Relaxed surfaces of Mg3WN4 (Pmn21)

Miller indices refer to the conventional cell with roughly a = 6.7 Å, b = 5.8 Å, c = 5.3 Å. A slab's termination, or an adsorbate's site, needn't be the most stable one. Unless it was free, the lattice is the bulk crystal's, which may come from another functional.

A (010) slab (18 Mg, 24 N and 6 W atoms), relaxed in r2SCAN with the first 20 atoms held:
48
Lattice="5.2431 0 0 0 6.7339 0 0 0 30.2373" pbc="T T F"
Mg 0 1.699 11.225
Mg 0 5.035 11.225
Mg 2.621 1.668 13.191
N 4.723 1.813 13.239
N 4.723 4.921 13.239
Mg 2.621 5.066 13.191
W 0.044 3.367 14.126
N 1.896 3.367 14.112
Mg 5.24 0 14.175
N 2.106 0 14.326
N 4.727 3.367 15.911
W 2.665 0 16.111
N 4.518 0 16.125
Mg 2.618 3.367 16.063
N 2.102 1.554 16.998
Mg 0 1.699 17.046
Mg 0 5.035 17.046
N 2.102 5.18 16.998
Mg 2.621 1.668 19.012
Mg 2.621 5.066 19.012
N 4.71 1.815 7.478
N 4.71 4.919 7.478
Mg 2.725 1.698 7.595
Mg 2.725 5.036 7.595
Mg 0.006 0 8.299
W 0.045 3.367 8.296
N 1.931 3.367 8.303
N 2.103 0 8.491
N 4.742 3.367 10.113
W 2.67 0 10.299
N 4.512 0 10.304
Mg 2.642 3.367 10.272
N 2.106 1.548 11.182
N 2.106 5.186 11.182
N 4.728 1.819 19.055
N 4.728 4.915 19.055
W 0.048 3.367 19.938
N 1.89 3.367 19.934
Mg 0.02 0 19.966
N 2.12 0 20.125
N 4.724 3.367 21.747
W 2.666 0 21.941
N 4.552 0 21.934
Mg 2.628 3.367 21.938
Mg 0.103 1.669 22.642
Mg 0.103 5.065 22.642
N 2.088 1.552 22.76
N 2.088 5.182 22.76
